Relaxed surfaces of P4S3I2 (Pnma)

Miller indices refer to the conventional cell with roughly a = 9.4 Å, b = 16.3 Å, c = 6.7 Å. A slab's termination, or an adsorbate's site, needn't be the most stable one. Unless it was free, the lattice is the bulk crystal's, which may come from another functional.

A (100) slab (16 I, 32 P and 24 S atoms), relaxed in r2SCAN+rVV10:
72
Lattice="6.6338 0 0 0 16.3325 0 0 0 32.6355" pbc="T T F"
P 3.002 10.572 7.092
P 3.002 13.926 7.092
S 4.948 10.589 7.957
S 4.948 13.909 7.957
P 2.001 12.249 8.16
I 1.854 8.773 8.355
I 1.854 15.726 8.355
S 6.366 4.083 8.579
P 1.692 4.083 9.316
P 4.997 12.249 9.287
S 3.023 12.249 9.999
I 5.116 0.624 10.299
I 5.116 7.542 10.299
P 5.326 4.083 10.412
S 1.623 2.417 10.643
S 1.623 5.75 10.643
P 6.318 2.426 11.528
P 6.318 5.74 11.528
P 0.305 10.574 11.778
P 0.305 13.925 11.778
S 5 10.577 12.674
S 5 13.922 12.674
P 1.305 12.249 12.864
I 1.504 8.795 13.038
I 1.504 15.704 13.038
S 3.595 4.083 13.273
P 1.621 4.083 13.988
P 4.944 12.249 13.99
S 0.285 12.249 14.702
I 4.826 0.629 14.947
I 4.826 7.538 14.947
P 4.619 4.083 15.108
S 1.683 2.41 15.304
S 1.683 5.756 15.304
P 3.62 2.41 16.201
P 3.62 5.756 16.201
P 3.014 10.576 16.435
P 3.014 13.922 16.435
S 4.951 10.576 17.332
S 4.951 13.923 17.332
P 2.015 12.249 17.527
I 1.808 8.795 17.688
I 1.808 15.704 17.688
S 6.349 4.083 17.934
P 1.69 4.083 18.646
P 5.012 12.249 18.647
S 3.039 12.249 19.362
I 5.13 0.629 19.598
I 5.13 7.538 19.598
P 5.329 4.083 19.772
S 1.634 2.411 19.962
S 1.634 5.755 19.962
P 6.329 2.407 20.857
P 6.329 5.759 20.857
P 0.316 10.592 21.107
P 0.316 13.906 21.107
S 5.011 10.583 21.993
S 5.011 13.916 21.993
P 1.308 12.249 22.223
I 1.518 8.791 22.336
I 1.518 15.708 22.336
S 3.611 4.083 22.636
P 1.637 4.083 23.349
P 4.942 12.249 23.319
S 0.267 12.249 24.057
I 4.78 0.607 24.281
I 4.78 7.559 24.281
P 4.633 4.083 24.476
S 1.686 2.423 24.678
S 1.686 5.743 24.678
P 3.632 2.406 25.544
P 3.632 5.76 25.544

A (210) slab (24 I, 48 P and 36 S atoms), relaxed in r2SCAN+rVV10:
108
Lattice="6.6338 0 0 0 33.961 0 0 0 26.8331" pbc="T T F"
S 6.326 5.555 7.085
S 3.624 22.536 7.085
P 0.367 15.971 7.47
P 2.95 32.951 7.47
I 5.125 9.424 7.733
I 4.825 26.405 7.733
P 1.652 5.754 7.793
P 1.664 22.735 7.793
I 1.809 1.068 8.205
I 1.508 18.049 8.205
S 5.049 16.189 8.297
S 4.901 33.17 8.297
P 0.354 12.746 8.379
P 2.963 29.726 8.379
S 1.604 7.741 8.561
S 1.712 24.721 8.561
P 5.287 6.115 8.83
P 4.663 23.096 8.83
P 1.359 14.647 8.957
P 1.958 31.627 8.957
S 5.042 12.997 9.215
S 4.909 29.977 9.215
P 6.307 8.015 9.41
P 3.643 24.995 9.41
S 1.568 4.561 9.557
S 1.749 21.541 9.557
I 5.045 2.779 9.746
I 4.905 19.759 9.746
P 4.997 14.959 10.032
P 4.953 31.94 10.032
I 1.513 11.37 10.093
I 1.804 28.35 10.093
P 6.262 4.851 10.392
P 3.689 21.832 10.392
S 0.334 15.158 10.724
S 2.983 32.139 10.724
S 3.559 6.924 11.583
S 6.392 23.905 11.583
P 0.249 0.258 11.977
P 3.068 17.238 11.977
P 1.586 7.131 12.27
I 4.818 10.685 12.267
P 1.731 24.112 12.27
I 5.132 27.665 12.267
I 1.438 2.322 12.69
I 1.879 19.302 12.69
S 4.946 0.485 12.85
S 5.005 17.465 12.85
P 3.031 14.019 12.877
P 0.286 30.999 12.877
S 1.661 9.093 13.098
S 1.655 26.074 13.098
P 4.583 7.403 13.355
P 5.367 24.384 13.355
P 2.05 15.933 13.478
P 1.266 32.914 13.478
S 4.972 14.243 13.735
S 4.978 31.224 13.735
S 1.629 5.871 13.984
P 3.602 9.318 13.956
S 1.688 22.852 13.984
P 6.348 26.298 13.956
I 4.755 4.034 14.143
I 5.195 21.014 14.143
I 1.815 12.652 14.566
P 5.047 16.205 14.564
I 1.502 29.632 14.566
P 4.903 33.185 14.564
P 3.566 6.098 14.856
P 6.385 23.079 14.856
S 3.075 16.412 15.25
S 0.242 33.393 15.25
S 6.3 8.178 16.109
S 3.651 25.158 16.109
P 2.945 1.505 16.441
P 0.372 18.485 16.441
I 5.121 11.967 16.74
I 4.83 28.947 16.74
P 1.636 8.377 16.801
P 1.68 25.358 16.801
I 1.729 3.577 17.087
I 1.588 20.558 17.087
S 4.885 1.795 17.276
S 5.066 18.776 17.276
P 0.326 15.322 17.423
P 2.991 32.302 17.423
S 1.592 10.34 17.618
S 1.725 27.32 17.618
P 5.274 8.69 17.876
P 4.676 25.67 17.876
P 1.971 0.241 18.003
P 1.346 17.221 18.003
S 5.029 15.596 18.272
S 4.921 32.576 18.272
S 1.585 7.147 18.536
P 6.28 10.591 18.455
S 1.732 24.128 18.536
P 3.671 27.571 18.455
I 5.126 5.288 18.628
I 4.825 22.268 18.628
P 4.969 0.602 19.04
P 4.981 17.582 19.04
I 1.508 13.912 19.1
I 1.808 30.893 19.1
P 6.267 7.366 19.363
P 3.683 24.346 19.363
S 3.01 0.801 19.748
S 0.307 17.781 19.748

A (101) slab (16 I, 32 P and 24 S atoms), relaxed in r2SCAN+rVV10:
72
Lattice="11.417 0 0 0 16.3325 0 0 0 25.1448" pbc="T T F"
P 1.071 12.249 7.102
I 7.408 8.787 7.812
S 5.284 12.249 7.776
I 7.408 15.711 7.812
S 2.039 10.568 7.953
P 7.366 12.249 8.042
S 2.039 13.931 7.953
S 10.701 12.249 8.204
S 9.411 2.415 9.18
S 9.411 5.751 9.18
I 3.899 0.644 9.495
P 3.558 4.083 9.471
I 3.899 7.522 9.495
P 7.662 10.59 9.509
P 7.662 13.909 9.509
P 2.131 2.387 9.703
P 2.131 5.779 9.703
P 4.69 12.249 9.783
P 10.498 4.083 9.915
P 1.579 10.585 10.04
P 1.579 13.914 10.04
P 0.096 12.249 10.146
P 7.534 2.432 10.196
P 7.534 5.734 10.196
I 11.295 8.787 10.254
I 11.295 15.712 10.254
S 5.793 10.584 10.531
S 5.793 13.915 10.531
S 4.503 4.083 11.357
P 7.833 4.083 11.667
S 1.741 2.413 11.8
S 1.741 5.754 11.8
I 7.78 0.625 11.881
S 9.917 4.083 11.929
I 7.78 7.542 11.881
P 2.802 4.083 12.583
P 8.469 12.249 12.562
S 1.354 12.249 13.216
I 3.491 8.791 13.264
S 9.53 10.579 13.345
S 9.53 13.92 13.345
I 3.491 15.708 13.264
P 3.437 12.249 13.478
S 6.767 12.249 13.788
S 5.478 2.418 14.614
S 5.478 5.749 14.614
I 11.393 0.621 14.891
I 11.393 7.546 14.891
P 3.736 10.598 14.948
P 3.736 13.9 14.948
P 11.175 4.083 14.998
P 9.692 2.419 15.105
P 9.692 5.748 15.105
P 0.772 12.249 15.23
P 6.58 4.083 15.361
P 9.139 10.553 15.442
P 9.139 13.945 15.442
P 3.609 2.423 15.636
P 3.609 5.743 15.636
I 7.372 8.81 15.65
P 7.713 12.249 15.674
I 7.372 15.689 15.65
S 1.86 10.582 15.965
S 1.86 13.917 15.965
S 0.57 4.083 16.941
P 3.905 4.083 17.103
S 9.231 2.402 17.192
S 9.231 5.764 17.192
I 3.863 0.621 17.333
I 3.863 7.545 17.333
S 5.987 4.083 17.369
P 10.2 4.083 18.043

A (111) slab (24 I, 48 P and 36 S atoms), relaxed in r2SCAN+rVV10:
108
Lattice="11.417 0 0 3.8545 17.2018 0 0 0 30.0785" pbc="T T F"
I 7.667 16.223 7.125
S 9.516 0.792 7.455
P 2.08 0.62 7.917
I 7.394 7.28 8.141
P 3.507 2.311 8.199
P 7.609 0.476 8.364
S 9.436 3.965 8.484
P 12.5 10.86 8.609
P 10.54 2.164 8.695
S 2.035 8.983 8.856
P 2.1 3.845 9.001
S 5.298 10.599 9.194
I 3.879 5.557 9.33
P 7.545 3.627 9.415
I 11.718 15.422 9.354
P 7.377 10.497 9.464
S 10.715 10.521 9.66
S 5.586 17.185 9.917
S 4.495 1.701 9.959
S 13.496 12.155 9.964
P 7.836 1.59 10.287
P 7.65 8.451 10.323
I 7.428 13.844 10.325
I 11.296 6.553 10.46
S 9.909 1.532 10.596
P 13.001 8.323 10.837
S 1.76 3.147 10.989
P 4.69 9.969 11.097
P 2.827 1.316 11.171
S 5.773 8.14 11.28
P 7.671 11.607 11.384
P 11.528 9.869 11.491
I 7.768 4.806 11.591
P 13.025 11.467 11.933
S 5.787 11.303 12.341
I 3.91 14.533 12.353
S 9.381 16.335 12.516
I 11.327 13.11 12.711
P 13.601 16.159 13.112
I 3.483 5.606 13.328
P 11.208 0.608 13.475
P 7.517 16.005 13.511
S 5.486 2.311 13.56
P 6.613 0.51 13.718
P 8.483 9.078 13.674
S 9.517 7.238 13.935
P 9.72 2.136 14.146
S 12.777 8.856 14.44
I 11.422 3.923 14.472
P 3.637 1.963 14.569
I 7.809 13.771 14.561
P 3.449 8.804 14.659
S 6.743 8.703 14.788
S 9.504 10.417 14.974
S 13.183 15.513 15.104
S 0.673 0.025 15.29
P 7.822 17.126 15.42
P 3.779 6.766 15.509
I 3.462 12.16 15.518
I 7.411 4.805 15.607
S 9.911 17.075 15.639
P 9.113 6.592 15.932
S 9.316 1.491 16.143
P 12.221 8.219 16.361
P 14.205 16.853 16.405
S 1.93 6.418 16.518
P 7.625 8.121 16.603
P 3.754 9.925 16.568
I 3.933 3.123 16.75
P 9.086 9.772 16.967
I 11.36 12.82 17.368
S 13.307 9.595 17.563
I 7.361 11.398 17.725
S 5.484 14.627 17.737
P 9.663 14.464 18.146
I 11.065 3.923 18.487
P 11.159 16.061 18.588
P 3.599 14.323 18.694
S 1.643 0.589 18.798
P 4.589 7.413 18.907
P 6.581 15.962 18.981
S 5.656 5.582 19.09
P 5.832 0.406 19.241
S 8.924 7.197 19.483
I 7.537 2.176 19.619
P 11.183 0.278 19.755
P 10.998 7.139 19.792
I 3.843 12.087 19.754
S 2.921 7.028 20.12
S 9.192 13.776 20.114
S 5.685 8.745 20.161
S 11.973 15.409 20.419
P 3.894 15.433 20.614
I 3.537 3.172 20.748
P 11.288 5.102 20.663
I 10.97 10.509 20.725
S 5.972 15.331 20.885
P 5.316 4.883 21.078
S 9.235 16.947 21.222
P 8.293 6.565 21.383
P 10.188 15.071 21.469
S 9.397 4.764 21.594
P 11.224 8.253 21.714
I 11.439 1.449 21.938
P 3.909 6.418 21.879
P 5.336 8.109 22.161
S 9.317 7.937 22.624
I 3.604 9.707 22.954

A (110) slab (16 I, 32 P and 24 S atoms), relaxed in r2SCAN+rVV10:
72
Lattice="6.6338 0 0 0 18.7908 0 0 0 31.8907" pbc="T T F"
P 0.243 16.849 7.187
I 1.317 0.271 7.474
S 4.932 17.181 7.977
P 0.331 13.86 8.734
I 5.169 10.424 8.925
P 1.288 15.866 8.894
S 6.384 6.521 9.233
S 5.015 14.235 9.51
P 1.709 6.891 9.87
P 4.929 16.322 9.92
S 1.653 9.005 10.135
S 0.266 16.693 10.536
I 1.527 12.918 10.699
P 5.344 7.481 10.794
P 6.356 9.469 10.895
P 3.032 0.26 11.184
I 1.885 2.457 11.354
S 1.63 6.158 11.869
S 4.974 0.682 11.96
I 5.114 4.461 12.479
P 6.323 6.633 12.612
P 3.012 16.152 12.852
I 4.826 12.778 13.01
P 2.02 18.154 12.96
S 3.608 8.952 13.255
S 4.945 16.591 13.649
P 1.633 9.301 13.874
P 5.02 18.697 13.942
S 1.692 11.405 14.204
S 3.044 0.283 14.546
I 1.802 15.225 14.818
P 4.628 9.85 14.859
P 3.629 11.845 14.986
P 0.304 2.555 15.259
I 1.504 4.726 15.457
S 1.687 8.488 15.84
S 5.004 2.999 16.05
I 4.82 6.762 16.433
P 3.621 8.932 16.632
P 0.312 18.433 16.905
P 1.311 1.638 17.032
I 5.119 15.053 17.073
S 6.361 11.204 17.345
S 5.009 0.082 17.687
P 1.703 11.582 17.948
P 4.95 2.186 18.016
S 1.628 13.687 18.242
S 0.291 2.535 18.635
P 5.337 12.124 18.931
I 1.509 17.5 18.881
P 6.329 14.126 19.039
P 3.006 4.855 19.278
I 1.797 7.026 19.412
S 1.657 10.805 19.931
S 4.947 5.329 20.022
I 5.202 9.03 20.537
P 6.348 11.227 20.707
P 3.039 2.018 20.996
P 2.027 4.007 21.097
I 4.844 17.36 21.191
S 3.583 13.585 21.354
S 4.97 2.482 21.756
P 5.026 4.596 22.021
P 1.612 13.957 21.97
S 1.698 16.043 22.38
S 3.067 4.967 22.658
I 1.852 1.064 22.965
P 4.605 14.412 22.997
P 3.648 16.418 23.157
S 1.615 13.097 23.913
I 4.634 11.216 24.417
P 3.56 13.43 24.704

A (001) slab (16 I, 32 P and 24 S atoms), relaxed in r2SCAN+rVV10:
72
Lattice="9.292 0 0 0 16.3325 0 0 0 27.6181" pbc="T T F"
P 2.402 12.249 7.008
S 3.697 10.581 7.159
S 3.697 13.918 7.159
I 6.067 0.637 7.268
I 6.067 7.529 7.268
P 5.819 4.083 7.448
S 7.697 4.083 8.405
P 4.787 2.396 8.479
P 4.787 5.771 8.479
S 1.536 12.249 8.921
P 4.486 10.609 9.141
P 4.486 13.89 9.141
P 3.301 12.249 10.072
I 3.259 8.776 10.283
I 3.259 15.723 10.283
S 5.706 2.421 10.398
P 7.043 4.083 10.391
S 5.706 5.745 10.398
S 1.048 2.407 10.509
P 2.351 4.083 10.455
S 1.048 5.759 10.509
I 7.9 8.796 10.651
I 7.9 15.703 10.651
P 8.05 12.249 10.855
P 9.141 10.583 11.86
S 6.212 12.249 11.876
P 9.141 13.916 11.86
P 0.129 2.413 12.441
S 3.065 4.083 12.427
P 0.129 5.753 12.441
P 1.225 4.083 13.442
I 1.356 0.632 13.663
I 1.356 7.534 13.663
S 3.592 10.577 13.823
S 8.238 10.577 13.795
P 2.277 12.249 13.769
P 6.923 12.249 13.849
S 3.592 13.922 13.823
S 8.238 13.922 13.795
I 6.002 0.632 13.955
I 6.002 7.534 13.955
P 5.871 4.083 14.177
P 4.775 2.413 15.177
S 7.711 4.083 15.191
P 4.775 5.753 15.177
S 1.566 12.249 15.742
P 4.495 10.583 15.758
P 4.495 13.916 15.758
P 3.404 12.249 16.763
I 3.254 8.796 16.968
I 3.254 15.703 16.968
S 5.694 2.407 17.109
S 5.694 5.759 17.109
S 1.06 2.421 17.221
P 2.397 4.083 17.227
P 6.997 4.083 17.163
S 1.06 5.745 17.221
I 7.905 8.776 17.335
I 7.905 15.723 17.335
P 7.947 12.249 17.546
P 9.132 10.609 18.477
P 9.132 13.89 18.477
S 6.182 12.249 18.697
P 0.141 2.396 19.14
P 0.141 5.771 19.14
S 3.051 4.083 19.214
P 1.173 4.083 20.171
I 1.421 0.637 20.35
I 1.421 7.529 20.35
S 8.343 10.581 20.459
S 8.343 13.918 20.459
P 7.048 12.249 20.61

A (011) slab (16 I, 32 P and 24 S atoms), relaxed in r2SCAN+rVV10:
72
Lattice="9.292 0 0 0 17.6283 0 0 0 27.7912" pbc="T T F"
S 0.956 0.455 7.093
S 3.69 9.269 7.093
P 2.226 2.07 7.595
P 2.42 10.885 7.595
S 0.9 3.513 8.407
S 3.746 12.327 8.407
P 4.446 8.499 8.934
P 0.2 17.313 8.934
I 3.221 6.359 9.192
I 1.425 15.173 9.192
S 3.124 1.338 9.348
S 1.522 10.152 9.348
I 7.816 6.23 9.677
I 6.122 15.044 9.677
P 0.145 2.686 10.224
P 4.501 11.501 10.224
P 1.383 0.841 10.424
P 3.263 9.656 10.424
P 5.902 0.547 11.16
P 8.036 9.361 11.16
P 9.089 7.416 11.458
P 4.85 16.23 11.458
I 1.351 3.961 11.983
I 3.295 12.775 11.983
S 7.746 0.199 12.112
S 6.192 9.013 12.112
I 5.974 3.818 12.245
I 7.964 12.632 12.245
P 4.781 1.688 12.718
P 9.157 10.503 12.718
S 3.59 6.655 13.274
S 8.186 6.706 13.256
S 1.056 15.469 13.274
S 5.752 15.52 13.256
P 2.249 8.199 13.855
P 6.895 8.258 13.936
P 2.397 17.014 13.855
P 7.043 17.072 13.936
S 1.106 0.937 14.536
S 5.702 0.988 14.517
S 3.54 9.751 14.536
S 8.236 9.802 14.517
P 4.511 5.954 15.073
P 0.135 14.769 15.073
I 3.318 3.825 15.547
I 1.328 12.639 15.547
S 1.546 7.444 15.679
S 3.1 16.258 15.679
I 7.941 3.682 15.809
I 5.997 12.496 15.809
P 0.204 0.227 16.333
P 4.443 9.041 16.333
P 3.39 7.096 16.631
P 1.256 15.91 16.631
P 7.909 6.801 17.367
P 6.029 15.616 17.367
P 9.147 4.957 17.567
P 4.791 13.771 17.567
I 1.476 1.413 18.114
I 3.17 10.227 18.114
S 6.168 6.305 18.443
S 7.77 15.119 18.443
I 6.071 1.284 18.599
I 7.867 10.098 18.599
P 9.092 7.958 18.857
P 4.846 16.772 18.857
S 8.392 4.13 19.384
S 5.546 12.944 19.384
P 7.066 5.573 20.196
P 6.872 14.387 20.196
S 8.336 7.188 20.698
S 5.602 16.002 20.698

A (121) slab (24 I, 48 P and 36 S atoms), relaxed in r2SCAN+rVV10:
108
Lattice="11.417 0 0 -3.7081 19.5793 0 0 0 30.4694" pbc="T T F"
I 3.541 2.237 7.245
S 9.643 3.888 8.243
P 8.677 5.763 8.451
I 3.801 11.405 8.461
S 1.466 5.331 8.978
I 7.554 1.088 9.157
P 3.54 5.144 9.224
S -1.942 13.05 9.203
S 6.884 5.159 9.359
P 3.782 2.953 9.605
P 2.061 12.74 9.634
P 9.179 2.761 9.994
P 7.582 12.487 10.015
S 9.643 6.689 10.096
P 3.479 14.31 10.341
S 1.888 2.456 10.445
I 7.854 10.049 10.358
P 0.837 4.288 10.684
I 3.61 8.217 10.837
P -0.909 14.047 10.756
P 7.678 4.085 10.985
S -2.028 15.831 11.046
P 3.833 5.792 11.346
S 1.721 11.608 11.402
P 2.066 15.581 11.511
I 7.279 19.076 11.683
P 9.165 5.526 11.826
S 4.476 13.274 11.884
P 7.518 15.242 11.88
S 1.943 5.291 12.204
P 7.826 13.047 12.163
I 3.843 17.159 12.256
S -1.513 12.924 12.423
S 5.643 0.971 12.7
P 4.621 2.815 12.957
I 7.455 6.917 12.979
I 0.046 8.381 13.002
P 2.813 12.58 12.956
S 1.736 14.391 13.253
S 8.916 2.382 13.614
S 5.519 10.095 13.65
I -0.164 17.768 13.661
P -0.412 2.257 13.8
S 2.887 2.166 13.948
P 11.316 0.061 14.085
P -1.681 9.756 14.155
I 7.769 15.79 14.292
P 3.658 9.522 14.532
P 1.545 19.394 14.451
S 5.658 3.753 14.563
P -0.217 11.251 14.942
I 3.957 7.092 14.968
S 5.76 19.057 14.971
P 6.623 11.094 15.169
P 8.356 1.267 15.3
P 3.779 1.109 15.527
I -0.396 5.268 15.501
S 5.51 12.883 15.498
P -0.096 2.839 15.937
S 9.32 8.607 15.906
P -1.691 12.545 16.019
I 3.501 16.15 16.177
P 5.242 2.604 16.314
P 3.663 12.299 16.385
S 0.675 10.194 16.522
P 3.974 10.103 16.669
S 9.46 2.265 16.819
I 0.017 14.171 16.808
S 6.063 9.978 16.855
S -1.883 17.549 17.216
I 3.516 3.979 17.467
I 7.524 5.443 17.49
P -1.059 9.545 17.512
P -2.959 19.359 17.513
S -2.081 11.389 17.77
S 1.367 19.016 18.046
I 7.427 14.78 18.214
S 1.619 7.069 18.266
P 3.444 18.893 18.306
P 5.814 6.834 18.643
P 3.753 16.698 18.589
S 6.795 18.665 18.585
I 3.992 12.863 18.787
P -2.212 16.359 18.958
S 1.84 0.752 19.067
P -0.271 6.568 19.123
S 1.881 16.109 19.423
P 7.301 8.276 19.484
I -0.048 4.143 19.632
P 0.762 17.893 19.714
P 2.724 8.072 19.785
S 1.674 9.905 20.025
I 7.125 2.311 20.112
P 7.791 17.629 20.128
S 5.336 5.671 20.373
P 5.8 9.599 20.475
P 3.689 19.453 20.454
P -2.207 19.199 20.836
P -0.221 9.407 20.864
S 8.095 7.202 21.11
P 0.022 7.217 21.245
I 7.425 11.272 21.313
S 1.796 18.889 21.266
S 2.095 7.03 21.492
I 11.178 0.955 22.008
P 6.302 6.597 22.019
S 5.336 8.472 22.227
I 0.02 10.123 23.224

A (010) slab (8 I, 16 P and 12 S atoms), relaxed in r2SCAN+rVV10:
36
Lattice="6.6338 0 0 0 9.292 0 0 0 29.3603" pbc="T T F"
I 4.683 3.273 7.085
I 5.268 7.919 7.085
S 1.622 3.617 8.949
P 3.552 4.522 8.904
S 1.695 8.263 8.949
P 6.399 9.168 8.904
S 3.589 1.617 10.596
P 1.607 2.308 10.624
P 4.591 3.461 10.577
S 6.361 6.263 10.596
P 1.71 6.954 10.624
P 5.359 8.107 10.577
S 1.673 3.629 12.291
P 3.605 4.54 12.271
S 1.643 8.275 12.291
P 6.346 9.187 12.271
I 4.828 3.278 14.037
I 5.123 7.924 14.037
I 1.511 1.368 15.324
I 1.806 6.014 15.324
P 0.288 0.106 17.089
S 4.99 1.017 17.07
P 3.029 4.752 17.089
S 4.96 5.663 17.07
P 4.924 2.338 18.737
P 5.027 6.984 18.737
P 1.275 1.185 18.784
S 0.273 3.029 18.764
P 2.042 5.831 18.784
S 3.044 7.675 18.764
S 4.939 1.029 20.411
S 5.012 5.675 20.411
P 0.235 0.124 20.457
P 3.082 4.77 20.457
I 1.366 1.373 22.275
I 1.951 6.019 22.275

A (120) slab (16 I, 32 P and 24 S atoms), relaxed in r2SCAN+rVV10:
72
Lattice="6.6338 0 0 0 24.741 0 0 0 29.9337" pbc="T T F"
I 1.93 4.254 7.273
P 3.023 2.07 7.689
S 4.967 2.65 8.323
I 5.347 17.988 8.378
P 1.992 1.672 9.625
S 6.443 14.293 9.863
S 1.745 16.905 10.018
P 2.971 24.471 10.115
I 1.244 7.646 10.186
P 4.979 2.461 10.44
P 1.766 14.811 10.401
P 6.445 17.599 10.568
S 4.917 0.352 10.719
P 0.153 5.494 10.755
S 3.006 2.991 10.914
P 5.395 15.689 11.04
S 4.859 6.119 11.409
I 4.814 21.27 11.376
I 1.785 24.219 12.287
S 1.64 14.719 12.525
P 1.225 5.206 12.697
S 1.712 20.385 12.997
P 6.329 15.421 13.051
S 3.629 17.755 13.051
I 1.815 11.04 13.157
P 0.278 3.259 13.26
P 4.87 5.99 13.531
P 1.657 18.318 13.492
I 5.102 13.32 13.572
P 3.641 21.094 13.562
P 2.967 8.924 13.759
S 4.976 3.894 13.897
S 0.214 6.555 13.947
P 4.656 19.196 14.181
S 4.912 9.604 14.313
I 5.115 0.116 14.522
I 1.518 3.061 15.411
S 1.722 18.315 15.621
P 1.978 8.723 15.753
S 6.419 21.363 15.987
S 1.657 24.024 16.037
P 3.667 18.995 16.175
P 2.992 6.825 16.372
P 4.977 9.601 16.442
I 1.532 14.598 16.361
P 1.763 21.929 16.402
P 6.356 24.66 16.673
I 4.818 16.879 16.777
S 4.921 7.533 16.937
S 3.004 10.163 16.883
P 0.304 12.498 16.882
P 5.409 22.713 17.237
S 4.994 13.199 17.409
I 4.848 3.699 17.647
S 1.775 21.8 18.524
I 1.82 6.648 18.558
P 1.239 12.23 18.893
S 3.628 0.187 19.02
S 1.716 2.826 19.214
P 6.481 22.425 19.179
P 0.189 10.319 19.366
P 1.655 0.716 19.494
P 4.868 13.107 19.533
I 5.39 20.273 19.747
P 3.663 3.448 19.819
S 4.889 11.013 19.915
S 0.19 13.626 20.071
P 4.642 1.506 20.309
S 1.667 0.528 21.611
I 1.287 9.931 21.556
P 3.611 1.107 22.244
I 4.704 23.665 22.66

A (021) slab (24 I, 48 P and 36 S atoms), relaxed in r2SCAN+rVV10:
108
Lattice="9.292 0 0 0 21.0423 0 0 0 34.3776" pbc="T T F"
S 0.88 19.899 7.139
P 2.182 0.245 8.075
I 1.421 16.505 8.268
P 0.169 18.602 8.67
I 6.047 16.025 8.75
S 0.881 1.392 9.289
S 3.094 20.067 9.519
S 3.698 7.278 9.706
P 1.361 19.28 10.423
P 2.451 8.691 10.664
P 0.123 0.06 10.777
P 4.808 16.746 10.773
I 3.207 3.883 10.854
P 5.87 18.695 11.005
P 4.446 5.997 11.24
I 7.794 3.599 11.282
S 7.713 18.084 11.812
S 3.797 9.81 11.864
S 1.536 7.487 12.124
S 1.09 15.605 12.263
S 5.706 15.573 12.309
I 1.34 0.754 12.826
P 4.769 19.384 12.825
I 5.978 0.511 12.965
P 3.267 6.672 13.004
P 9.092 4.21 13.317
P 2.385 16.922 13.307
P 4.523 8.479 13.365
P 7.013 16.869 13.371
I 1.405 12.231 13.488
P 8.045 6.158 13.611
P 0.165 14.367 13.737
I 6.147 12.012 13.918
S 6.205 5.546 14.429
S 1.056 18.175 14.403
S 5.692 18.213 14.357
S 3.612 2.943 14.814
S 8.201 3.003 14.833
S 3.07 15.66 14.84
P 9.173 6.792 15.432
I 3.306 9.188 15.413
I 7.977 8.966 15.604
P 1.225 15.011 15.598
P 2.261 4.249 15.814
P 6.916 4.286 15.946
P 4.839 12.632 15.943
P 0.138 16.947 15.889
P 5.878 14.594 16.225
I 3.296 20.626 16.154
P 4.527 1.74 16.326
I 7.916 20.465 16.418
S 3.543 5.544 16.915
S 8.262 5.593 16.949
S 7.722 13.997 17.034
S 1.57 2.991 17.344
S 1.03 11.396 17.428
S 5.749 11.444 17.463
I 1.376 17.565 17.96
P 4.765 15.248 18.052
P 3.414 2.394 18.152
I 5.996 17.405 18.224
P 4.453 4.356 18.434
P 2.376 12.702 18.432
P 9.154 0.042 18.488
P 7.031 12.739 18.564
P 8.068 1.977 18.78
I 1.315 8.023 18.774
P 0.119 10.196 18.946
I 5.986 7.8 18.964
S 6.222 1.328 19.538
S 1.091 13.985 19.545
S 5.68 14.045 19.564
S 3.087 11.442 19.948
S 3.6 19.817 20.02
S 8.236 19.856 19.974
I 3.145 4.976 20.459
P 9.127 2.621 20.641
P 1.247 10.831 20.766
I 7.887 4.758 20.89
P 2.279 0.12 21.006
P 4.769 8.509 21.013
P 6.907 0.067 21.071
P 0.2 12.779 21.061
P 6.025 10.317 21.373
I 3.314 16.477 21.413
I 7.952 16.234 21.552
P 4.523 18.647 21.552
S 3.586 1.416 22.069
S 8.202 1.384 22.115
S 7.756 9.501 22.254
S 5.495 7.179 22.513
S 1.579 19.947 22.566
P 4.846 10.992 23.137
I 1.498 13.39 23.095
P 3.422 19.336 23.373
I 6.085 13.105 23.524
P 4.484 0.242 23.605
P 9.17 16.928 23.6
P 6.841 8.297 23.713
P 7.931 18.751 23.954
S 5.594 9.71 24.671
S 6.198 17.964 24.858
S 8.411 15.596 25.089
I 3.245 0.964 25.627
P 9.124 19.429 25.708
I 7.871 0.484 26.11
P 7.11 16.744 26.303
S 8.412 18.131 27.239
